Relaxed point defects in CuIn2Mg4AgAlLiS10 (P21)

Each is one defect in a periodic cell, named by the atoms that it adds and removes. Nearby atoms may have rearranged, and its site needn't be the most stable one. Unless it was free, the lattice is the bulk crystal's, which may come from another functional.

Cu in place of one Mg atom (Ag4Al4Cu5In8Li4Mg15S40, charge -1), relaxed in r2SCAN:
80
Lattice="8.0104 -6.4714 0.0352 8.0104 6.4714 0.0352 -1.9286 0 17.0889" pbc="T T T"
S 6.004 -0.746 1.042
S 14.031 -0.735 1.088
In 6.052 -3.24 1.191
S 1.993 -0.88 1.237
In 6.004 3.248 1.166
Cu 10.019 3.273 1.246
Cu 9.978 -3.216 1.268
S 10.02 -0.889 1.264
Mg 4.039 -0.011 2.295
Mg 7.964 -0.048 2.341
Mg 12.049 0.004 2.329
Mg -0.033 0.059 2.299
S 8.089 2.426 2.252
S 3.914 2.452 2.261
S 11.933 2.46 2.298
S 8.087 -3.977 2.359
Cu 7.874 -3.231 4.548
Mg 4.105 -3.289 4.617
S 7.812 -0.894 4.607
S 4.174 -0.821 4.601
S 12.208 -0.821 4.627
Mg 3.967 3.188 4.622
Mg 7.94 3.182 4.576
S 7.839 5.625 4.606
S 9.837 -3.869 5.649
Ag 9.972 -0.027 5.6
Ag 2 0.085 5.605
S 6.077 -4.228 5.654
Al 6.028 -0.043 5.652
Al 14.035 0.012 5.695
S 5.983 2.23 5.684
S 9.988 2.537 5.723
S 6.085 -0.811 7.807
S 14.099 -0.815 7.834
Li 6.14 -3.287 7.884
Li 6.101 3.195 7.937
In 9.975 -3.254 8.001
S 1.975 -0.771 8.054
S 9.987 -0.769 8.089
In 10.023 3.23 8.088
S 4.126 -4.005 9.043
In 4.092 0.005 9.012
In 12.101 -0.008 9.046
S 4.079 2.475 9.03
Li -0.027 -0.022 9.148
Li 7.989 -0.035 9.183
S 8.018 -4.038 9.353
S 8.025 2.433 9.351
S 0.082 -0.984 11.42
S 4.123 -0.677 11.408
S 12.138 -0.677 11.446
Ag 4.09 -3.236 11.491
Al 8.101 -3.247 11.468
S 8.094 -0.981 11.458
Ag 4.081 3.236 11.484
Al 8.099 3.223 11.476
Mg 2.05 -0.023 12.517
S 6.277 -4.035 12.565
Mg 6.148 -0.028 12.582
Mg 10.064 -0.024 12.553
Mg 14.161 -0.021 12.618
S 1.898 2.437 12.551
S 6.271 2.432 12.558
S 9.91 2.438 12.586
Mg 6.116 -3.233 14.888
Mg 10.055 -3.227 14.903
S 2.158 -0.765 14.859
S 6.013 -0.77 14.908
S 10.17 -0.766 14.896
Mg 6.115 3.238 14.882
Mg 10.07 3.246 14.908
S 6.012 5.697 14.906
S 4.081 -4.111 15.919
Cu 4.073 0.036 15.939
S 4.074 2.36 15.915
In 0.081 0.015 16.016
Cu 12.085 0.039 15.976
S 8.081 -3.971 16.135
In 8.093 0.017 16.053
S 8.085 2.506 16.125

Cu in place of one Al atom (Ag4Al3Cu5In8Li4Mg16S40, charge -2), relaxed in r2SCAN:
80
Lattice="8.0104 -6.4714 0.0352 8.0104 6.4714 0.0352 -1.9286 0 17.0889" pbc="T T T"
S 5.996 -0.724 1.017
S 14.008 -0.749 1.07
In 5.993 -3.202 1.173
Cu 10.01 -3.196 1.239
S 2.002 -0.879 1.204
S 10.01 -0.878 1.234
In 5.992 3.229 1.185
Cu 10.018 3.274 1.237
S 8.077 -4.034 2.239
Mg -0.04 -0.012 2.266
Mg 12.034 -0.012 2.331
S 11.922 2.439 2.286
S 3.899 2.46 2.27
S 8.09 2.46 2.256
Mg 4.032 -0.023 2.355
Mg 7.963 -0.021 2.351
Mg 4.027 -3.205 4.611
Mg 7.95 -3.204 4.581
S 4.198 -0.843 4.554
S 7.842 -0.838 4.554
S 12.21 -0.818 4.616
Mg 7.893 3.187 4.631
S 7.841 5.665 4.591
Mg 4.088 3.173 4.666
Ag 2.076 -0.061 5.547
Ag 9.965 -0.062 5.553
S 6.002 -4.242 5.679
S 9.962 -3.964 5.736
Cu 6.029 0.019 5.702
Al 14.026 -0.022 5.694
S 6.007 2.33 5.739
S 9.974 2.51 5.736
S 14.102 -0.784 7.849
Li 6.101 -3.22 7.947
S 6.137 -0.846 7.854
Li 6.09 3.2 7.911
In 10.022 -3.257 8.088
S 1.984 -0.757 8.077
S 9.984 -0.78 8.083
In 9.998 3.257 8.076
In 4.189 -0.057 8.968
In 12.089 -0.002 9.033
S 4.093 -4.01 9.057
S 4.1 2.447 9.076
Li -0.012 -0.027 9.152
Li 7.944 -0.049 9.164
S 8.022 -4.05 9.368
S 8.018 2.44 9.363
S 0.072 -0.983 11.432
S 4.101 -0.663 11.436
S 12.131 -0.68 11.442
Ag 4.082 -3.206 11.486
Al 8.091 -3.243 11.47
S 8.095 -0.982 11.47
Ag 4.08 3.229 11.492
Al 8.096 3.223 11.47
Mg 2.045 -0.011 12.505
Mg 10.065 -0.022 12.54
S 6.266 -4.036 12.565
Mg 6.132 -0.026 12.561
Mg 14.147 -0.019 12.605
S 1.886 2.445 12.56
S 6.274 2.435 12.57
S 9.907 2.436 12.586
S 2.152 -0.758 14.846
Mg 6.111 -3.222 14.877
Mg 10.061 -3.215 14.898
S 6.014 -0.766 14.892
S 10.177 -0.757 14.883
Mg 6.112 3.245 14.881
Mg 10.064 3.256 14.889
S 6.007 5.705 14.895
S 4.074 -4.1 15.912
Cu 4.072 0.043 15.92
S 4.073 2.369 15.913
In 0.081 0.023 16.004
In 8.095 0.022 16.033
Cu 12.085 0.047 15.973
S 8.083 -3.961 16.114
S 8.088 2.51 16.111

Cu in place of one Al atom (Ag4Al3Cu5In8Li4Mg16S40, charge -1, atomic moments summing to 0.8 μB), relaxed in r2SCAN:
80
Lattice="8.0104 -6.4714 0.0352 8.0104 6.4714 0.0352 -1.9286 0 17.0889" pbc="T T T"
S 6.001 -0.733 1.002
In 5.993 -3.214 1.148
S 14.009 -0.745 1.072
Cu 10.01 -3.195 1.232
S 2.007 -0.882 1.213
S 10.008 -0.876 1.248
In 5.995 3.237 1.157
Cu 10.014 3.269 1.236
S 8.077 -4.033 2.234
Mg -0.04 -0.013 2.255
Mg 4.046 0.005 2.287
Mg 7.951 -0.012 2.309
Mg 12.037 0.001 2.318
S 3.904 2.471 2.263
S 8.082 2.458 2.258
S 11.925 2.455 2.294
S 7.787 -0.875 4.547
S 4.261 -0.828 4.534
Mg 7.947 -3.274 4.574
Mg 4.053 -3.243 4.612
S 12.179 -0.793 4.622
Mg 4.065 3.207 4.634
Mg 7.89 3.193 4.611
S 7.851 5.669 4.598
Ag 2.103 -0.058 5.564
Ag 9.918 -0.032 5.586
S 6.007 -4.244 5.703
S 9.973 -3.959 5.735
Cu 6.026 0.01 5.707
Al 14.019 -0.026 5.703
S 5.978 2.329 5.735
S 9.97 2.54 5.728
S 14.103 -0.794 7.845
S 6.131 -0.847 7.876
Li 6.09 3.206 7.93
Li 6.112 -3.238 7.969
In 10.016 -3.256 8.105
S 2.006 -0.76 8.065
S 9.981 -0.78 8.083
In 10.002 3.246 8.097
In 4.173 -0.03 9.012
In 12.092 -0.008 9.047
S 4.099 -4.014 9.057
Li -0.004 -0.032 9.148
S 4.105 2.46 9.078
Li 7.963 -0.042 9.191
S 8.025 -4.055 9.37
S 8.018 2.438 9.36
S 0.074 -0.982 11.422
S 4.109 -0.672 11.435
S 12.129 -0.681 11.444
Ag 4.081 -3.218 11.493
Al 8.093 -3.244 11.479
S 8.096 -0.984 11.473
Ag 4.082 3.233 11.507
Al 8.094 3.227 11.475
Mg 2.042 -0.012 12.506
Mg 10.063 -0.019 12.548
S 6.265 -4.036 12.562
Mg 6.14 -0.023 12.57
Mg 14.152 -0.019 12.605
S 1.89 2.443 12.558
S 6.273 2.435 12.567
S 9.905 2.438 12.583
S 2.153 -0.761 14.847
Mg 6.113 -3.226 14.875
Mg 10.057 -3.215 14.895
S 6.013 -0.769 14.897
S 10.172 -0.758 14.893
Mg 6.115 3.245 14.878
Mg 10.059 3.253 14.887
S 6.009 5.705 14.9
S 4.072 -4.107 15.904
Cu 4.071 0.045 15.907
S 4.072 2.366 15.905
In 0.082 0.023 15.996
In 8.09 0.023 16.031
Cu 12.085 0.041 15.969
S 8.082 -3.964 16.118
S 8.085 2.508 16.119

Cu in place of one In atom (Ag4Al4Cu5In7Li4Mg16S40, charge -2), loosely relaxed in r2SCAN:
80
Lattice="8.0104 -6.4714 0.0352 8.0104 6.4714 0.0352 -1.9286 0 17.0889" pbc="T T T"
S 5.99 -0.721 1.038
S 14.02 -0.722 1.07
In 6.002 -3.212 1.159
S 2.006 -0.862 1.214
S 10.016 -0.864 1.246
In 5.983 3.259 1.167
Cu 10.019 3.285 1.232
Cu 10.024 -3.196 1.258
S 8.079 -3.999 2.272
Mg -0.036 0.016 2.276
Mg 4.026 0.023 2.313
Mg 7.965 0.003 2.301
Mg 12.047 0.005 2.335
S 3.918 2.481 2.311
S 8.083 2.465 2.252
S 11.925 2.468 2.306
Mg 4.04 -3.279 4.644
S 4.183 -0.826 4.588
S 7.827 -0.808 4.582
S 12.215 -0.815 4.612
Mg 7.951 3.197 4.606
S 7.848 5.649 4.594
Mg 8.026 -3.28 4.659
Mg 3.95 3.189 4.734
Ag 2.01 0.139 5.629
S 6.015 -4.246 5.682
Al 6.01 -0.036 5.692
Al 14.029 -0.036 5.726
S 6.009 2.226 5.687
S 9.973 2.507 5.735
Ag 10.023 -0.076 5.778
S 9.953 -3.863 5.878
S 6.057 -0.832 7.798
S 14.107 -0.829 7.835
Li 6.232 -3.309 8.008
Li 6.034 3.163 8.005
S 9.959 -0.932 8.124
S 1.975 -0.818 8.05
In 10.04 3.207 8.134
Cu 9.947 -3.226 8.157
S 3.968 2.515 8.94
S 4.146 -4.062 9.026
In 12.007 -0.088 9.002
In 4.062 0.13 8.99
Li -0.003 0.057 9.127
Li 8.03 -0.099 9.161
S 8.105 -4.035 9.334
S 8.021 2.4 9.359
Ag 4.072 3.186 11.343
Ag 4.111 -3.253 11.449
Al 8.109 -3.28 11.387
S 0.086 -1.003 11.418
S 4.116 -0.698 11.388
S 12.148 -0.7 11.45
S 8.079 -0.995 11.477
Al 8.089 3.206 11.465
Mg 2.059 -0.002 12.464
Mg 6.13 -0.03 12.542
Mg 10.07 -0.047 12.5
S 6.285 -4.035 12.574
Mg 14.16 -0.008 12.568
S 1.903 2.44 12.555
S 6.259 2.43 12.56
S 9.914 2.421 12.569
S 2.164 -0.758 14.836
Mg 6.131 -3.226 14.858
Mg 10.058 -3.219 14.865
S 6.009 -0.762 14.902
S 10.179 -0.754 14.884
Mg 6.115 3.247 14.854
Mg 10.066 3.25 14.857
S 6.021 5.709 14.889
S 4.08 -4.092 15.912
Cu 4.07 0.052 15.923
S 4.073 2.379 15.92
In 0.091 0.028 15.978
In 8.099 0.026 16.011
Cu 12.095 0.052 15.954
S 8.094 -3.956 16.137
S 8.092 2.517 16.112

Cu in place of one In atom (Ag4Al4Cu5In7Li4Mg16S40, charge -1, atomic moments summing to 0.8 μB), loosely relaxed in r2SCAN:
80
Lattice="8.0104 -6.4714 0.0352 8.0104 6.4714 0.0352 -1.9286 0 17.0889" pbc="T T T"
S 6.002 -0.728 1.041
S 14.016 -0.729 1.073
In 6.013 -3.218 1.166
S 2.009 -0.872 1.211
S 10.017 -0.875 1.247
In 5.985 3.253 1.163
Cu 10.021 3.275 1.228
Cu 10.025 -3.203 1.258
S 8.092 -4.005 2.299
Mg -0.033 0.009 2.26
Mg 4.03 0.014 2.295
Mg 7.974 -0.01 2.306
Mg 12.045 -0.005 2.333
S 3.916 2.474 2.319
S 8.086 2.453 2.252
S 11.927 2.458 2.305
Mg 4.038 -3.29 4.629
S 4.192 -0.835 4.583
S 7.846 -0.833 4.611
S 12.197 -0.825 4.635
Mg 7.96 3.186 4.591
S 7.835 5.639 4.589
Mg 8.024 -3.307 4.682
Mg 3.98 3.177 4.722
Ag 2.002 0.061 5.598
S 6.009 -4.252 5.697
Al 6.014 -0.043 5.684
Al 14.023 -0.041 5.722
S 6.023 2.217 5.692
S 9.975 2.48 5.749
Ag 10.015 -0.095 5.823
S 9.985 -3.938 5.92
S 6.049 -0.808 7.809
S 14.114 -0.818 7.842
Li 6.161 -3.286 7.986
S 1.954 -0.806 8.038
Li 6.088 3.187 7.971
In 10.021 3.216 8.127
Cu 9.971 -3.265 8.159
S 10 -0.954 8.193
S 3.987 2.558 8.91
S 4.12 -4.052 9.039
In 12.062 -0.062 9.041
In 4.035 0.112 8.959
Li -0.011 0.076 9.119
Li 8.02 -0.085 9.174
S 8.076 -3.976 9.295
S 8.017 2.399 9.355
Al 8.102 -3.24 11.393
S 0.081 -0.983 11.392
S 4.113 -0.653 11.35
Ag 4.065 3.198 11.355
Ag 4.1 -3.219 11.462
S 8.081 -0.968 11.472
S 12.146 -0.696 11.456
Al 8.087 3.224 11.462
S 6.281 -4.023 12.544
Mg 2.049 -0.009 12.475
Mg 6.128 -0.017 12.548
Mg 10.067 -0.022 12.52
S 1.894 2.444 12.523
S 6.242 2.447 12.533
Mg 14.166 -0.004 12.583
S 9.909 2.445 12.568
S 2.169 -0.755 14.835
Mg 6.132 -3.224 14.855
Mg 10.054 -3.217 14.861
S 6.007 -0.761 14.892
S 10.179 -0.753 14.882
Mg 6.108 3.249 14.856
Mg 10.069 3.254 14.877
S 6.019 5.712 14.887
S 4.087 -4.096 15.917
Cu 4.075 0.05 15.926
S 4.067 2.374 15.915
In 0.091 0.025 15.979
In 8.096 0.022 16.014
Cu 12.093 0.049 15.957
S 8.093 -3.959 16.132
S 8.085 2.511 16.106

Mg in place of one S atom (Ag4Al4Cu4In8Li4Mg17S39, charge +2), relaxed in r2SCAN:
80
Lattice="8.0104 -6.4714 0.0352 8.0104 6.4714 0.0352 -1.9286 0 17.0889" pbc="T T T"
S 6.006 -0.787 0.961
S 14.024 -0.756 1.031
In 6.014 3.239 1.04
In 6.008 -3.265 1.09
Cu 10.01 -3.242 1.212
S 2.002 -0.932 1.194
S 10.036 -0.925 1.212
Cu 10.015 3.223 1.201
Mg 4.049 -0.051 2.205
Mg -0.029 -0.033 2.216
Mg 7.973 -0.042 2.183
Mg 12.047 0.009 2.242
S 3.95 2.41 2.189
S 8.056 2.414 2.209
S 8.08 -4.039 2.258
S 11.935 2.462 2.296
Mg 3.884 3.234 4.43
Mg 7.899 -3.223 4.545
Mg 7.877 3.078 4.519
Mg 4.062 -3.212 4.574
S 12.204 -0.84 4.576
S 4.241 -0.715 4.569
S 7.814 -0.736 4.551
S 7.806 5.555 4.574
Ag 1.977 -0.038 5.484
Ag 10.023 0.024 5.529
Al 14.026 -0.051 5.639
Al 6.043 0.214 5.613
S 6 -4.267 5.712
S 9.947 -3.944 5.698
S 9.955 2.565 5.682
Mg 6.106 2.758 7.413
S 6.042 5.471 7.738
S 6.111 -0.653 7.756
Li 6.14 -3.177 7.902
In 9.983 -3.195 8.042
S 1.992 -0.733 7.984
S 9.952 -0.735 8.003
In 10.036 3.278 8.025
S 4.122 -3.98 8.998
Li -0.001 -0.002 9.048
In 4.089 -0.033 9.023
In 12.043 0.046 8.953
S 4.172 2.5 8.952
Li 7.997 -0.034 9.189
S 7.956 2.477 9.243
S 8.024 -4.037 9.292
Li 5.984 4.259 10.103
S 12.216 -0.78 11.31
S 8.031 5.401 11.34
Al 8.069 -3.26 11.434
S 8.115 -1.003 11.399
S 4.11 -0.676 11.379
Ag 4.109 -3.22 11.456
Al 8.174 3.133 11.486
Ag 3.961 3.107 11.551
S 6.254 -4.054 12.511
Mg 2.004 -0.089 12.475
Mg 10.113 -0.135 12.512
S 9.968 2.344 12.519
S 1.828 2.363 12.518
S 6.269 2.412 12.451
Mg 6.167 -0.07 12.551
Mg 14.17 -0.017 12.625
S 2.146 -0.825 14.791
S 10.203 -0.826 14.844
Mg 6.129 3.193 14.837
Mg 6.126 -3.26 14.86
Mg 10.049 -3.277 14.881
S 6.026 -0.807 14.852
Mg 10.074 3.193 14.873
S 6.022 5.645 14.86
S 4.084 2.299 15.833
S 4.089 -4.167 15.865
Cu 4.068 -0.021 15.853
Cu 12.104 -0.005 15.918
In 0.089 -0.032 15.973
In 8.115 -0.035 15.981
S 8.082 -4.021 16.105
S 8.093 2.451 16.083

Mg in place of one S atom (Ag4Al4Cu4In8Li4Mg17S39, charge +4), relaxed in r2SCAN:
80
Lattice="8.0104 -6.4714 0.0352 8.0104 6.4714 0.0352 -1.9286 0 17.0889" pbc="T T T"
In 5.975 -3.313 1.011
S 6.038 -0.839 1.018
In 6.027 3.158 0.981
Cu 10.043 -3.264 1.107
S 14.019 -0.842 1.07
S 2.019 -0.985 1.172
S 10.042 -0.976 1.222
Cu 10.029 3.181 1.172
S 8.11 -4.099 2.124
Mg -0.006 -0.079 2.125
Mg 4.036 -0.074 2.126
Mg 8.022 -0.028 2.122
Mg 12.042 -0.012 2.158
S 3.92 2.38 2.158
S 8.086 2.399 2.196
S 11.932 2.408 2.279
Mg 7.529 -3.186 4.19
Mg 4.526 3.339 4.201
Mg 4.013 -3.376 4.549
S 4.242 -0.909 4.469
Mg 8.045 3.165 4.46
S 7.792 5.621 4.532
S 7.968 -0.825 4.588
S 12.17 -0.777 4.627
Ag 2.02 -0.584 5.492
Al 5.989 -0.087 5.571
S 6.062 2.208 5.636
S 6.017 -4.206 5.706
Mg 10.095 -0.151 5.719
Al 14.067 0.011 5.722
S 9.964 2.352 5.85
Ag 7.895 1.182 7.231
S 6.176 -0.761 7.742
Li 6.269 -3.212 7.928
S 14.157 -0.684 7.852
S 2.033 -0.688 7.989
Li 6.229 3.435 7.985
S 10.055 -0.735 8.122
In 10.137 3.355 8.28
S 4.25 2.421 8.75
S 4.263 -3.871 9.087
In 4.154 -0.032 9.062
In 12.212 0.162 9.126
In 10.14 -2.997 9.185
Li 0.06 -0.016 9.213
S 7.996 -4.028 9.445
S 8.086 2.506 9.375
Li 8.073 -0.073 9.51
Ag 4.05 3.174 11.272
S 0.075 -1.02 11.41
S 12.099 -0.754 11.388
S 4.141 -0.71 11.392
Al 7.975 -3.356 11.64
Ag 4.032 -3.241 11.614
S 8.096 -1.098 11.577
Al 8.062 3.214 11.585
Mg 2.051 -0.104 12.53
S 1.922 2.368 12.461
S 6.174 2.401 12.485
S 6.165 -4.17 12.615
Mg 6.135 -0.063 12.636
Mg 10.069 -0.089 12.631
S 9.877 2.355 12.569
Mg 14.137 -0.152 12.657
Mg 10.087 -3.323 14.849
S 2.193 -0.865 14.836
Mg 6.115 -3.321 14.915
S 6.023 -0.876 14.908
S 10.219 -0.884 14.908
Mg 6.136 3.135 14.859
Mg 10.055 3.166 14.884
S 6.009 5.573 14.915
S 4.093 2.214 15.822
S 4.062 -4.248 15.85
In 0.1 -0.091 15.935
Cu 4.094 -0.084 15.907
In 8.124 -0.087 15.976
Cu 12.111 -0.073 15.961
S 8.119 -4.084 16.055
S 8.095 2.389 16.092

Mg in place of one S atom (Ag4Al4Cu4In8Li4Mg17S39, charge -2), loosely relaxed in r2SCAN:
80
Lattice="8.0104 -6.4714 0.0352 8.0104 6.4714 0.0352 -1.9286 0 17.0889" pbc="T T T"
S 6.081 -0.772 1.012
In 6.115 3.214 1.045
S 14.045 -0.768 1.057
In 5.972 -3.257 1.167
Cu 10.04 -3.203 1.209
S 2.059 -0.923 1.191
S 10.06 -0.895 1.22
Cu 10.065 3.22 1.252
S 4.019 2.419 2.058
S 8.095 -4.021 2.204
Mg 0.008 -0.001 2.205
Mg 4.098 -0.024 2.243
Mg 8.036 -0.065 2.329
Mg 12.077 -0.058 2.34
S 8.127 2.41 2.27
S 11.944 2.404 2.369
Mg 4.244 2.974 4.393
S 4.393 -0.806 4.492
S 7.864 5.764 4.529
Mg 8.02 -3.499 4.604
S 8.066 -0.965 4.649
S 12.178 -0.962 4.647
Mg 8.05 3.323 4.577
Mg 4.064 -3.211 4.679
Ag 2.221 1.771 5.481
S 6.188 2.156 5.644
S 5.992 -4.308 5.699
Al 6.159 -0.114 5.659
Al 14.051 -0.098 5.696
Mg 10.141 -1.763 5.903
S 10.006 3.051 5.861
Ag 9.814 1.026 6.946
S 1.963 0.033 7.369
S 6.166 5.519 7.743
S 6.057 -0.877 7.775
In 9.35 -3.754 7.949
Li 6.108 -3.356 8.045
Li 6.022 3.064 8.006
S 10.126 -0.924 8.199
In 9.886 3.8 8.667
In 3.971 0.174 8.788
S 3.844 2.624 8.927
S 4.115 -4.118 9.012
Li 0.133 -0.23 9.047
In 12.269 -0.036 9.108
Li 7.973 -0.231 9.208
S 7.746 2.117 9.451
S 7.638 -4.408 9.708
S 4.057 -0.687 11.209
Ag 4.039 -3.267 11.387
Al 7.95 3.042 11.446
Ag 3.971 3.106 11.387
S 8.051 -1.138 11.5
S 12.141 -0.789 11.49
S 8.02 5.328 11.462
Al 7.948 -3.395 11.632
Mg 2.014 -0.143 12.409
Mg 6.062 -0.096 12.464
Mg 10.043 -0.101 12.486
Mg 14.146 -0.045 12.592
S 1.821 2.309 12.597
S 6.14 2.346 12.612
S 9.837 2.342 12.551
S 6.098 -4.069 12.748
S 2.202 -0.827 14.803
Mg 10.06 3.185 14.822
Mg 10.082 -3.271 14.868
S 6.035 -0.806 14.859
S 10.198 -0.811 14.866
Mg 6.156 3.211 14.852
S 6.044 5.662 14.912
Mg 6.091 -3.251 14.995
S 4.122 2.308 15.837
S 4.033 -4.152 15.941
Cu 4.107 -0.017 15.892
Cu 12.109 0.001 15.946
In 0.135 -0.03 15.955
In 8.114 -0.008 15.972
S 8.116 -4.014 16.119
S 8.114 2.474 16.126

Mg in place of one S atom (Ag4Al4Cu4In8Li4Mg17S39, charge -4), loosely relaxed in r2SCAN:
80
Lattice="8.0104 -6.4714 0.0352 8.0104 6.4714 0.0352 -1.9286 0 17.0889" pbc="T T T"
In 6.106 -3.541 0.982
S 6.158 -0.96 0.953
S 13.951 0.326 1.112
Cu 9.747 3.318 1.069
S 1.813 -0.864 1.166
Cu 10.317 -3.324 1.393
In 5.954 3.162 1.442
S 3.925 -3.355 2.187
Mg 8.011 -6.241 2.334
Mg 4.07 -0.679 2.29
Mg 8.105 -0.554 2.324
S 3.907 1.776 2.326
S 8.234 2.023 2.297
S 8.232 -3.814 2.355
S 10.574 -1.301 2.641
Mg 10.568 1.156 2.64
Mg 13.064 -1.049 2.834
Mg 4.01 2.904 4.468
S 7.747 5.41 4.472
Mg 4.243 -3.367 4.646
Mg 8.032 -3.24 4.691
S 7.743 -0.869 4.745
Mg 8.228 2.795 4.705
S 4.073 -0.941 4.805
S 10.418 1.635 5.042
Ag 11.609 -0.698 5.101
S 6.172 -4.384 5.728
Ag 1.767 -0.193 5.709
Al 5.932 -0.1 5.75
S 6.011 2.167 5.7
S 10.016 -4.076 5.776
Al 13.99 -0.227 5.762
In 9.457 3.301 7.569
S 10.092 -0.807 7.755
S 6.066 -0.822 7.901
S 6.163 5.657 7.935
Li 5.987 -3.304 7.973
Li 6.16 3.18 7.985
In 10.058 -3.247 8.105
S 1.955 -0.623 8.216
S 11.83 2.527 8.803
In 12.048 0.105 8.949
In 4.078 0.039 9.098
Li 8.109 -0.025 9.095
S 4.143 2.527 9.117
Li -0.008 0.069 9.259
S 8.018 -3.944 9.361
S 7.841 2.341 9.538
Ag 4.028 -3.228 11.187
S 8.125 -0.911 11.412
S 12.065 -0.536 11.384
Al 8.1 -3.166 11.487
S 0.037 -0.924 11.492
S 4.126 -0.645 11.476
Al 8.009 3.258 11.527
Ag 4.046 3.383 11.539
S 6.237 -3.956 12.478
Mg 2.037 0.039 12.542
Mg 6.178 0.11 12.549
Mg 10.03 0.08 12.633
Mg 14.087 0.053 12.613
S 1.874 2.504 12.592
S 9.896 2.546 12.556
S 6.179 2.565 12.675
Mg 6.169 -3.036 14.775
S 6.016 -0.659 14.785
Mg 10.026 3.412 14.844
S 10.114 -0.728 14.898
S 2.128 -0.601 14.9
S 5.966 5.798 14.903
Mg 10.114 -3.137 14.987
Mg 6.072 3.316 15.015
S 4.111 -3.971 15.603
Cu 11.996 0.157 15.829
Cu 4.155 0.072 15.949
In 0.021 0.147 16.013
S 8.115 2.619 16.019
S 4.069 2.396 16.054
S 8.067 -3.824 16.194
In 7.987 -0.041 16.527

Mg in place of one S atom (Ag4Al4Cu4In8Li4Mg17S39, charge +3, atomic moments summing to 0.7 μB), loosely relaxed in r2SCAN:
80
Lattice="8.0104 -6.4714 0.0352 8.0104 6.4714 0.0352 -1.9286 0 17.0889" pbc="T T T"
In 5.977 -3.295 1.014
S 6.027 -0.821 1.005
S 14.032 -0.821 1.048
In 6.023 3.18 0.986
Cu 10.053 -3.243 1.139
S 2.026 -0.963 1.165
S 10.049 -0.951 1.212
Cu 10.04 3.198 1.174
S 8.11 -4.08 2.132
Mg -0.002 -0.062 2.126
Mg 4.039 -0.043 2.131
Mg 8.012 -0.026 2.118
Mg 12.059 -0.015 2.166
S 3.934 2.414 2.205
S 8.091 2.408 2.185
S 11.941 2.414 2.278
Mg 7.594 -3.195 4.235
Mg 4.532 3.321 4.291
Mg 8.075 3.206 4.447
Mg 4.073 -3.301 4.532
S 4.253 -0.84 4.471
S 7.981 -0.818 4.548
S 7.808 5.654 4.525
S 12.169 -0.776 4.607
Ag 2.035 -0.618 5.543
Al 6.03 -0.09 5.589
Mg 10.102 -0.043 5.631
S 6.033 -4.207 5.702
Al 14.058 0.006 5.716
S 6.147 2.207 5.659
S 10.032 2.452 5.755
Ag 7.969 1.121 7.261
S 6.154 -0.828 7.727
S 14.088 -0.743 7.82
Li 6.271 -3.268 7.971
S 1.993 -0.722 8.024
S 9.962 -0.604 7.967
Li 6.174 3.361 8.019
In 10.11 3.319 8.268
S 4.2 2.39 8.747
In 4.137 -0.005 9.041
S 4.226 -3.905 9.068
In 12.116 0.121 9.079
Li -0.01 -0.06 9.214
In 10.103 -2.893 9.381
S 8.051 2.499 9.399
S 7.924 -4.136 9.463
Li 8.043 -0.109 9.5
Ag 4.13 3.132 11.321
S 0.078 -1.039 11.435
S 4.132 -0.742 11.374
S 12.124 -0.744 11.381
Al 7.963 -3.405 11.602
Ag 4.049 -3.272 11.575
S 8.067 -1.124 11.582
Al 8.079 3.198 11.598
Mg 2.063 -0.105 12.513
S 1.903 2.342 12.497
S 6.219 2.359 12.528
Mg 6.112 -0.098 12.625
Mg 10.073 -0.131 12.586
Mg 14.135 -0.13 12.636
S 9.896 2.321 12.565
S 6.164 -4.161 12.656
Mg 10.074 -3.321 14.839
S 2.194 -0.867 14.83
Mg 6.13 -3.31 14.931
S 6.022 -0.868 14.922
S 10.221 -0.878 14.893
Mg 6.141 3.139 14.861
Mg 10.068 3.163 14.859
S 6.014 5.577 14.903
S 4.087 2.234 15.829
S 4.069 -4.234 15.857
In 0.102 -0.083 15.915
Cu 4.085 -0.065 15.896
Cu 12.114 -0.061 15.938
In 8.131 -0.072 15.956
S 8.127 -4.076 16.088
S 8.11 2.403 16.092
